Relaxed structures: Fm-3m Ir(111) on R-3m AgScO2(01-12)

10 cells of Ir(111) on 3 of AgScO2(01-12), with [2-31] along [20-2-1]; the film is strained by +0.7% and −3.2% in the plane and +0.8% along its normal. The learned potential PET-MAD placed the film on the substrate, for up to three pairs of terminations. DFT then relaxed up to 6 Å on each side of the interface, with the rest of the substrate held and the rest of the film rigid, and the same atoms of each slab alone.

The interface (Ag21Ir60O42Sc21), relaxed in r2SCAN+rVV10:
144
Lattice="3.1994 6.4604 0 -6.3988 6.4604 0 0 0 43.2" pbc="T T F"
O -3.2 3.623 6.527
O -0.001 3.623 6.527
O -3.201 10.083 6.527
Ag -0.001 1.649 7.107
Sc -1.598 4.682 7.117
Sc 1.601 4.682 7.117
Ag -3.2 8.11 7.107
Ag -0.001 8.11 7.107
Sc -1.598 11.142 7.117
O -3.199 6.079 7.553
O 0 6.079 7.553
O -3.199 12.54 7.553
O -1.599 4.469 9.131
O 1.6 4.469 9.131
O -1.599 10.929 9.131
Sc -3.2 5.757 9.637
Sc 0 5.757 9.637
Sc -3.2 12.217 9.637
Ag -1.599 2.486 9.713
Ag -4.798 8.946 9.713
Ag -1.599 8.946 9.713
O -4.798 6.96 10.248
O -1.599 6.96 10.248
O 1.601 6.96 10.248
O -3.199 5.272 11.707
O 0 5.272 11.707
O -3.199 11.732 11.707
Ag -3.199 3.292 12.298
Ag 0 3.292 12.298
Sc -4.799 6.522 12.298
Sc -1.6 6.522 12.298
Sc 1.6 6.522 12.298
Ag -3.199 9.752 12.298
O 0 1.311 12.889
O -3.199 7.772 12.889
O 0 7.772 12.889
O -4.799 6.064 14.362
O -1.6 6.064 14.362
O 1.6 6.064 14.362
Sc 0 0.854 14.953
Ag -1.6 4.084 14.953
Ag 1.6 4.084 14.953
Sc -3.199 7.314 14.953
Sc 0 7.314 14.953
Ag -1.6 10.544 14.953
O -1.6 2.103 15.544
O -4.799 8.564 15.544
O -1.6 8.564 15.544
O 0 0.396 17.017
O -3.199 6.856 17.017
O 0 6.856 17.017
Sc -1.6 1.646 17.608
Ag -3.199 4.876 17.608
Ag 0 4.876 17.608
Sc -4.799 8.106 17.608
Sc -1.6 8.106 17.608
Ag -3.199 11.336 17.608
O 0 2.896 18.199
O -3.199 9.356 18.199
O 0 9.356 18.199
O -4.817 7.641 19.66
O -1.593 7.665 19.659
O 1.596 7.666 19.665
Sc -3.215 8.891 20.245
Sc 0 8.924 20.247
Sc -0.005 2.437 20.266
Ag -4.821 5.666 20.315
Ag -1.589 5.7 20.305
Ag 1.601 5.681 20.304
O -1.601 3.719 20.9
O 1.594 3.678 20.879
O -1.617 10.128 20.899
O -3.25 8.351 22.226
O -0.035 1.98 22.3
O 0.043 8.423 22.253
Sc -1.608 3.244 22.922
Ag -6.308 6.434 22.946
Ag 0.069 6.476 22.879
Sc -1.65 9.498 22.893
Sc -4.795 9.607 22.912
Ag -3.065 6.475 23.307
O -3.342 4.242 23.537
O 0.118 4.492 23.455
O -3.183 10.825 23.457
Ir 0.586 4.86 25.531
Ir -0.587 10.11 25.543
Ir -0.009 7.482 25.626
Ir -2.571 8.116 25.616
Ir -3.208 10.718 25.551
Ir -1.277 2.931 25.715
Ir -1.92 5.572 25.708
Ir -4.503 6.215 25.685
Ir 2.549 6.855 25.651
Ir -5.145 8.743 25.662
Ir 1.706 3.807 27.784
Ir 1.056 6.368 27.785
Ir -1.489 7.047 27.841
Ir 0.411 8.969 27.828
Ir -2.125 9.629 27.756
Ir -2.787 12.19 27.813
Ir -0.215 1.858 27.894
Ir -0.861 4.45 27.854
Ir -3.423 5.099 27.855
Ir -4.048 7.688 27.871
Ir 2.135 5.282 30.04
Ir -1.064 8.518 30.041
Ir -3.622 9.164 30.042
Ir -1.707 11.098 30.042
Ir 0.22 3.349 30.055
Ir -2.344 3.991 30.051
Ir -0.415 5.937 30.053
Ir -2.977 6.581 30.065
Ir -5.541 7.222 30.065
Ir 1.494 7.865 30.063
Ir -1.271 2.914 32.286
Ir 0.648 4.853 32.286
Ir -1.911 5.499 32.286
Ir -4.471 6.145 32.286
Ir 2.568 6.791 32.286
Ir 0.009 7.437 32.286
Ir -2.551 8.083 32.286
Ir -5.111 8.729 32.286
Ir -0.631 10.021 32.286
Ir -3.191 10.667 32.286
Ir -0.191 1.819 34.497
Ir 1.728 3.757 34.497
Ir -0.831 4.403 34.497
Ir -3.391 5.049 34.497
Ir 1.088 6.341 34.497
Ir -1.471 6.987 34.497
Ir -4.031 7.633 34.497
Ir 0.448 8.925 34.497
Ir -2.111 9.571 34.497
Ir -2.751 12.155 34.497
Ir 0.247 3.309 36.68
Ir -2.313 3.955 36.68
Ir 2.166 5.247 36.68
Ir -0.393 5.893 36.68
Ir -2.953 6.539 36.68
Ir -5.512 7.185 36.68
Ir 1.527 7.832 36.68
Ir -1.033 8.478 36.68
Ir -3.592 9.124 36.68
Ir -1.673 11.062 36.68

The strained slab of Fm-3m Ir(111) alone (Ir60), relaxed in r2SCAN+rVV10:
60
Lattice="3.1994 6.4604 0 -6.3988 6.4604 0 0 0 25.6" pbc="T T F"
Ir -1.326 3.005 7.284
Ir 0.594 4.943 7.284
Ir -1.966 5.589 7.284
Ir -4.525 6.235 7.284
Ir 2.514 6.881 7.284
Ir -0.046 7.527 7.284
Ir -2.605 8.173 7.284
Ir -5.165 8.82 7.284
Ir -0.686 10.112 7.284
Ir -3.245 10.758 7.284
Ir -0.248 1.909 9.469
Ir 1.672 3.847 9.469
Ir -0.888 4.493 9.469
Ir -3.447 5.139 9.469
Ir 1.032 6.431 9.469
Ir -1.528 7.077 9.469
Ir -4.087 7.723 9.469
Ir 0.392 9.016 9.469
Ir -2.168 9.662 9.469
Ir -2.807 12.246 9.469
Ir 0.19 3.397 11.686
Ir -2.369 4.043 11.686
Ir 2.11 5.335 11.686
Ir -0.45 5.981 11.686
Ir -3.009 6.627 11.686
Ir -5.569 7.273 11.686
Ir 1.47 7.919 11.686
Ir -1.09 8.565 11.686
Ir -3.649 9.211 11.686
Ir -1.729 11.15 11.686
Ir -1.301 2.963 13.921
Ir 0.619 4.902 13.921
Ir -1.94 5.548 13.921
Ir -4.5 6.194 13.921
Ir 2.539 6.84 13.921
Ir -0.021 7.486 13.921
Ir -2.58 8.132 13.921
Ir -5.14 8.778 13.921
Ir -0.661 10.07 13.921
Ir -3.22 10.716 13.921
Ir -0.221 1.868 16.132
Ir 1.699 3.806 16.132
Ir -0.861 4.452 16.132
Ir -3.42 5.098 16.132
Ir 1.059 6.39 16.132
Ir -1.501 7.036 16.132
Ir -4.06 7.682 16.132
Ir 0.419 8.974 16.132
Ir -2.14 9.62 16.132
Ir -2.78 12.204 16.132
Ir 0.217 3.358 18.315
Ir -2.342 4.004 18.315
Ir 2.137 5.296 18.315
Ir -0.422 5.942 18.315
Ir -2.982 6.588 18.315
Ir -5.542 7.234 18.315
Ir 1.497 7.88 18.315
Ir -1.062 8.527 18.315
Ir -3.622 9.173 18.315
Ir -1.702 11.111 18.315
